Relaxed structures: amorphous Fe64B17Ta10C9

A learned potential made each cell by melting and quenching, and DFT then relaxed it at 0 K.

A cell of the glass, with its volume free (B16C9Fe62Ta10), relaxed in r2SCAN:
97
Lattice="10.1371 0 0 0 10.1371 0 0 0 10.1371" pbc="T T T"
Fe 3.435 5.127 0.048
Fe 5.877 8.881 0.033
Fe 6.574 2.586 0.072
Fe 7.361 6.868 0.082
Fe 9.111 2.986 0.269
Fe 4.521 1.141 0.388
B 4.776 3.373 0.619
B 6.5 0.642 0.774
C 9.114 7.379 0.787
B 2.14 9.215 0.8
Fe 2.751 2.93 1.002
B 5.342 6.358 0.966
Ta 0.631 0.807 1.184
Fe 9.432 5.393 1.3
Ta 6.843 4.556 1.569
Ta 8.213 9.253 1.57
Ta 3.639 7.746 1.734
B 6.244 7.744 1.794
Fe 0.57 7.811 1.788
Fe 1.832 5.622 1.867
Fe 0.571 3.395 2.109
Fe 3.134 0.355 2.221
Fe 7.679 1.92 2.161
Fe 4.221 4.757 2.201
Fe 5.551 9.691 2.228
Fe 5.145 2.219 2.373
C 1.951 1.972 2.503
Fe 8.112 6.806 2.562
C 9.981 9.832 2.778
Fe 8.593 3.929 3.251
Fe 5.493 6.489 3.276
C 4.636 0.606 3.479
Fe 2.602 3.541 3.691
Fe 6.864 8.455 3.845
Fe 1.681 8.569 3.865
Fe 1.249 0.872 3.959
Fe 8.938 0.995 4.024
Ta 0.048 6.023 3.978
Fe 9.386 8.511 4.012
Fe 2.731 6.311 4.126
C 4.125 4.943 4.153
Fe 6.445 0.878 4.29
Ta 5.8 3.706 4.318
Ta 4.228 8.87 4.5
Fe 0.312 3.052 4.586
Fe 7.419 5.823 4.845
Fe 3.785 1.533 4.938
C 7.885 9.715 4.966
C 9.253 4.53 5.2
C 6.205 7.501 5.403
Fe 4.882 6.148 5.459
Fe 7.979 3.053 5.569
B 2.309 9.693 5.662
Fe 0.163 9.855 5.796
Fe 1.302 4.753 5.936
B 9.743 1.685 5.953
Fe 8.281 8.025 5.979
Fe 3.681 4.052 6.169
B 2.92 6.157 6.174
Fe 1.72 1.759 6.252
Fe 6.13 9.361 6.257
Fe 5.693 1.998 6.437
Fe 8.022 0.672 6.618
Ta 0.864 7.343 6.631
Fe 8.956 5.669 6.734
Fe 3.946 0.192 7.038
Fe 6.106 4.379 6.976
Fe 3.61 7.957 7.002
B 3.536 2.168 7.063
Fe 9.791 3.411 7.168
B 4.365 5.942 7.331
Ta 6.534 6.874 7.512
B 9.488 9.114 7.47
Fe 1.688 9.435 7.659
B 0.528 5.129 7.894
B 8.859 7.501 7.895
Fe 7.586 2.692 8.089
Fe 2.09 3.434 8.126
Fe 2.428 5.818 8.098
B 5.29 8.848 8.128
B 4.009 4.554 8.247
Ta 0.041 1.124 8.313
Fe 7.588 9.065 8.452
Fe 5.98 0.68 8.567
Fe 4.692 2.761 8.619
Fe 2.616 1.315 8.989
Fe 8.222 4.856 9.002
Fe 4.516 7.059 9.234
Fe 9.979 6.506 9.283
Fe 5.786 4.937 9.409
Fe 3.618 9.317 9.358
Fe 9.811 8.835 9.511
Fe 1.98 7.536 9.594
C 1.505 9.79 9.596
Fe 8.22 0.805 9.798
B 1.072 2.606 9.845
Fe 0.958 4.591 9.904

A cell of the glass, with its volume free (B18C9Fe66Ta10), relaxed in r2SCAN:
103
Lattice="10.3408 0 0 0 10.3408 0 0 0 10.3408" pbc="T T T"
Fe 7.804 3.599 0.02
Ta 2.051 2.943 0.203
C 3.516 8.557 0.151
Fe 2.799 0.039 0.274
Fe 5.97 5.049 0.42
B 10.028 8.393 0.406
Ta 7.643 0.875 0.621
Fe 4.552 1.63 0.693
Ta 5.386 9.167 0.745
C 2.117 6.638 0.936
Fe 10.156 4.278 1.022
B 4.329 3.924 1.105
B 7.034 7.198 1.055
Fe 0.356 1.27 1.226
B 8.768 7.624 1.57
Fe 6.213 2.939 1.822
B 9.375 6.014 1.906
Fe 0.622 7.333 1.947
B 2.497 1.424 1.953
Fe 2.667 5.182 1.997
Fe 5.256 6.636 2.007
Fe 3.146 7.986 2.024
B 5.894 0.704 2.176
Fe 9.501 9.575 2.184
Fe 7.542 5.122 2.31
Fe 8.818 2.904 2.393
Fe 7.198 8.941 2.446
Fe 1.583 9.79 2.369
Fe 4 0.175 2.691
Fe 3.684 2.968 2.709
Fe 1.159 3.001 2.767
Fe 7.618 0.978 3.189
B 4.922 8.38 3.179
Fe 0.106 5.066 3.304
Fe 9.133 7.263 3.604
B 7.07 3.256 3.722
Fe 10.223 1.075 3.789
Fe 5.367 4.601 3.797
Fe 6.646 7.147 3.854
Fe 2.415 1.399 4.097
Fe 5.458 1.894 4.116
B 9.949 3.238 4.172
Fe 3.879 6.493 4.161
Fe 1.404 6.924 4.217
Fe 5.829 9.89 4.448
Fe 0.601 9.259 4.481
Ta 2.447 4.35 4.614
Ta 3.139 9.114 4.656
Ta 8.363 4.928 4.778
C 4.119 0.681 4.918
B 5.118 7.949 4.912
Ta 8.396 9.414 4.854
Fe 8.372 2.136 4.952
B 7.828 7.055 5.503
Fe 0.861 2.626 5.623
Fe 3.834 2.507 5.833
Fe 5.926 6.018 5.837
B 2.48 6.326 5.915
Fe 9.766 7.296 5.918
Ta 6.375 3.387 6.242
Fe 2.103 0.652 6.349
C 10.17 9.15 6.316
Fe 9.892 0.759 6.432
Fe 3.934 7.615 6.485
Fe 7.208 0.761 6.595
Fe 1.501 8.107 6.619
Fe 4.013 5.008 6.68
Fe 9.028 3.285 6.79
Ta 6.457 8.381 6.794
Fe 4.674 0.26 6.882
Fe 0.652 5.484 6.981
C 3.045 9.263 6.972
C 0.47 3.536 7.293
Fe 2.323 3.634 7.624
Ta 8.108 5.944 7.58
B 4.469 3.272 7.706
Fe 8.794 9.439 7.721
B 4.913 6.676 7.914
Fe 2.608 6.423 8.129
Fe 0.523 1.905 8.312
B 7.611 3.655 8.254
Fe 1.572 9.808 8.329
Fe 5.869 4.875 8.392
Fe 8.34 1.724 8.521
C 7.69 8.071 8.536
Fe 3.315 1.65 8.559
Fe 10.255 7.709 8.644
Fe 4.057 8.803 8.619
C 9.944 5.856 8.768
Fe 6.626 10.025 8.802
Fe 5.902 2.25 8.879
Fe 9.748 3.989 8.942
B 4.8 0.411 9.256
Fe 3.837 4.307 9.441
Fe 6.238 7.161 9.409
C 1.505 0.996 9.632
Fe 9.924 10.28 9.763
Fe 1.252 5.598 9.877
Fe 1.681 8.154 10.137
Fe 3.889 6.63 10.209
B 9.467 2.337 10.295
Fe 8.635 6.095 10.312
Fe 8.078 8.664 10.285

A cell of the glass, with its volume free (B16C9Fe62Ta10), relaxed in r2SCAN:
97
Lattice="10.1538 0 0 0 10.1538 0 0 0 10.1538" pbc="T T T"
Ta 10.026 9.255 0.104
Fe 9.819 6.07 0.306
Fe 5.165 1.767 0.362
Fe 2.556 2.076 0.546
Fe 2.424 5.87 0.491
Fe 2.554 8.266 0.531
C 2.244 3.94 1.045
B 9.252 4.142 1.243
Ta 9.62 1.831 1.258
Ta 7.945 7.727 1.335
Fe 7.207 0.39 1.357
Fe 4.172 3.968 1.448
Fe 7.131 3.496 1.496
C 4.128 5.993 1.551
Fe 4.217 10.143 1.738
Fe 1.576 0.103 1.798
Fe 5.02 7.853 1.75
Fe 0.77 7.596 2.02
Fe 0.866 4.914 2.106
B 3.859 2.003 2.19
Fe 8.375 5.496 2.471
B 2.889 8.715 2.549
Fe 9.239 9.545 2.634
Fe 1.942 2.779 2.73
Fe 5.747 2.059 2.932
Fe 2.868 6.597 2.912
Ta 5.689 5.59 2.99
Fe 8.05 1.506 3.374
Fe 9.502 3.473 3.378
C 0.86 6.167 3.533
Fe 3.051 0.648 3.66
Fe 0.458 1.065 3.702
Fe 6.952 7.849 3.723
Fe 6.278 10.063 3.756
Fe 9.432 7.366 3.855
Fe 4.053 3.352 4.051
Fe 1.374 8.854 4.14
Fe 1.897 4.574 4.302
B 7.732 6.044 4.318
Fe 7.168 3.925 4.435
Ta 4.435 8.289 4.372
C 2.429 2.239 4.805
C 5.31 4.601 4.832
B 1.438 6.606 4.899
B 9.285 1.755 5.046
Fe 9.548 5.381 5.178
Fe 3.748 5.803 5.182
C 3.001 9.538 5.35
Ta 8.86 9.664 5.258
Fe 0.724 3.009 5.439
B 8.05 7.398 5.416
B 8.835 3.331 5.545
Ta 4.581 1.047 5.595
Fe 7.193 1.721 5.762
Fe 6.196 6.185 5.772
Fe 2.431 7.771 6.242
Ta 1.565 0.63 6.26
Fe 3.072 3.311 6.336
Fe 0.039 7.561 6.289
Fe 6.505 9.048 6.255
C 4.484 7.3 6.435
Fe 5.534 3.503 6.51
C 9.776 3.989 6.7
Fe 1.659 5.409 6.721
Fe 4.144 9.202 7.047
Fe 7.762 4.27 7.078
Fe 9.297 1.881 7.183
B 7.818 0.32 7.255
Fe 4.275 5.298 7.415
Fe 7.98 6.952 7.393
B 7.217 2.48 7.799
B 6.291 5.394 7.849
Fe 9.575 9.453 7.787
Fe 5.931 0.943 7.909
Fe 1.194 3.248 7.858
Fe 5.648 7.33 8.007
Fe 9.681 5.316 8.08
Ta 3.482 1.543 8.308
Fe 2.094 9.237 8.435
Fe 3.137 6.994 8.456
Fe 0.764 7.324 8.557
B 1.526 5.36 8.81
Fe 7.406 8.978 8.937
Fe 0.953 1.046 9.1
B 9.811 2.442 9.127
Fe 5.859 3.637 9.078
Fe 3.249 4.002 9.142
B 8.923 7.499 9.203
Fe 8.108 1.214 9.26
Fe 8.328 3.721 9.508
Ta 4.751 9.225 9.529
Fe 7.407 5.921 9.555
C 6.402 0.398 9.723
Fe 4.953 5.907 9.921
B 2.71 0.125 10.128
Fe 0.731 3.861 10.086
B 6.189 7.556 10.068

A cell of the glass, with its volume free (B18C9Fe66Ta10), relaxed in r2SCAN:
103
Lattice="10.3273 0 0 0 10.3273 0 0 0 10.3273" pbc="T T T"
Fe 3.653 4.241 -0.001
Fe 2.167 6.525 0.097
Fe 9.999 6.358 0.328
Fe 9.348 9.99 0.342
Fe 9.949 2.193 0.408
Fe 2.772 8.729 0.438
Fe 3.626 1.981 0.69
Fe 6.32 5.465 0.806
Fe 6.898 9.763 1.016
B 9.913 4.16 1.234
Fe 7.717 3.33 1.348
Fe 0.555 8.389 1.295
B 5.103 3.562 1.444
Fe 7.936 7.616 1.497
Fe 5.102 7.66 1.47
Fe 1.556 2.989 1.629
Fe 6.05 1.705 1.772
Fe 4.325 10.187 1.764
Fe 4.004 5.307 2.026
Fe 8.526 1.251 2.135
Fe 0.618 0.424 2.214
Fe 8.628 5.457 2.222
C 2.53 1.28 2.291
Ta 1.05 5.701 2.388
C 9.721 7.208 2.481
C 6.511 6.576 2.552
Fe 2.857 7.648 2.66
B 6.882 0.189 3.052
Ta 8.982 9.312 3.181
Ta 3.942 2.477 3.313
Fe 9.683 3.339 3.251
Ta 6.384 4.397 3.312
Fe 6.366 8.61 3.322
B 4.348 8.828 3.339
C 3.055 5.864 3.583
Fe 2.548 9.951 3.568
Fe 1.408 1.853 3.913
Fe 7.124 1.966 3.96
Fe 5.001 6.796 3.951
Fe 1.987 4.199 4.086
C 8.321 4.848 4.118
Fe 7.902 6.882 4.143
Fe 0.664 7.933 4.08
Fe 5.066 0.368 4.154
B 0.667 10.197 4.649
Fe 4.342 4.731 4.707
Fe 9.307 1.181 4.85
Fe 10.031 5.475 4.798
Fe 2.524 6.544 5.288
C 9.474 7.301 5.332
Fe 7.075 9.866 5.32
B 6.231 7.714 5.383
Fe 4.264 8.732 5.418
Fe 8.353 3.65 5.614
Fe 5.431 2.383 5.69
Fe 6.747 5.422 5.729
Fe 9.566 9.133 5.844
Ta 0.51 2.928 5.941
Ta 2.795 0.937 6.008
B 7.485 1.8 5.993
B 1.396 5.021 5.98
Fe 3.119 3.415 6.06
Fe 1.744 8.905 6.058
B 5.06 0.242 6.26
B 8.452 0.445 6.606
Fe 7.92 7.402 6.593
Fe 0.529 6.882 6.715
Ta 4.722 6.328 6.798
Fe 0.247 0.49 7.172
B 8.105 5.078 7.282
Fe 5.92 8.848 7.288
Fe 10.118 4.727 7.477
Fe 6.461 0.938 7.604
Fe 8.77 2.209 7.637
Fe 6.593 3.443 7.582
C 1.95 9.927 7.702
Ta 2.461 4.918 8.032
Fe 3.882 10.196 8.044
Fe 2.795 7.768 8.059
Fe 4.053 2.485 8.176
Fe 8.494 9.525 8.256
Fe 0.652 2.595 8.509
B 4.803 4.516 8.462
Fe 6.598 5.719 8.546
Fe 9.035 6.717 8.452
C 5.303 7.475 8.458
Fe 0.468 8.51 8.734
B 0.711 6.253 8.819
B 9.7 0.904 9.035
B 6.671 9.921 9.175
Ta 8.595 4.189 9.504
Fe 6.933 7.91 9.531
Ta 1.664 0.519 9.613
B 2.27 2.868 9.72
Fe 4.428 6.345 9.69
Fe 4.877 8.915 9.739
Fe 5.404 0.983 9.845
Fe 7.755 1.451 9.873
Fe 5.906 3.312 9.88
Fe 0.958 4.442 10.039
B 8.995 8.091 9.973
C 3.699 0.15 10.125
B 7.997 6.325 10.188
